Relaxed point defects in CaTb4Gd3N8 (R-3m)

Each is one defect in a periodic cell, named by the atoms that it adds and removes. Nearby atoms may have rearranged, and its site needn't be the most stable one. Unless it was free, the lattice is the bulk crystal's, which may come from another functional.

One N vacancy (Ca4Gd12N31Tb16, net moment 83 μB), relaxed in r2SCAN:
63
Lattice="0 8.0712 5.7116 6.9898 -4.0356 5.7116 6.9898 4.0356 -5.7116" pbc="T T T"
N 8.768 3.008 -4.247
Tb 6.98 2.011 -2.847
N 6.995 4.046 -1.442
Ca 0.028 -0.014 0.024
Ca 6.973 0.01 -0.015
Gd 10.439 -0.019 0.032
Gd 5.244 3.013 -0.01
Gd 8.746 3.03 0.006
Ca 3.521 6.036 0.024
Gd 6.962 6.04 0.019
N 12.199 -1.018 1.449
N 3.491 2.02 1.448
N 10.497 2.042 1.443
N 6.997 8.067 1.429
N 5.214 -1.032 1.469
N 8.761 -1.023 1.459
N 6.996 2.054 1.469
N 13.953 2.092 1.453
N 5.274 5.027 1.464
N 8.761 5.017 1.474
N 10.521 8.064 1.474
Tb 3.458 -1.994 2.828
Tb 7.027 -1.989 2.821
Tb 1.746 0.981 2.835
Tb 8.731 0.963 2.821
Tb 3.518 4.051 2.835
Tb 6.951 4.056 2.828
Tb 5.243 1.008 2.863
Tb 12.23 1.014 2.853
Tb 0.122 3.965 2.949
Tb 5.244 7.075 2.864
Tb 8.751 7.054 2.854
Tb 3.512 10.079 2.868
Tb 10.338 3.938 2.988
N 10.478 -0.026 4.247
N 1.7 3.054 4.231
N 12.252 3.074 4.205
N 10.501 6.044 4.246
N 5.214 9.097 4.247
N 5.225 -3.004 4.261
N 3.527 -0.031 4.289
N 6.978 0.007 4.291
N 5.285 3.015 4.289
N 8.709 3.03 4.261
N 3.489 6.044 4.27
N 6.998 6.009 4.252
N 8.78 9.095 4.252
Gd 5.253 -1.176 5.601
Ca 3.387 2.08 5.62
Gd 7.14 2.092 5.601
Gd 8.736 -1.008 5.71
Gd 5.244 5.035 5.717
Gd 12.229 5.046 5.702
Gd 1.745 5.075 5.731
Gd 8.731 5.094 5.744
Gd 3.508 8.077 5.702
N 8.659 0.995 7.165
N 6.975 4.013 7.155
N 10.476 4.069 7.16
Tb 8.732 3.026 8.564
Tb 5.253 3.202 8.7
N 6.959 1.977 9.917
N 8.756 5.063 9.959
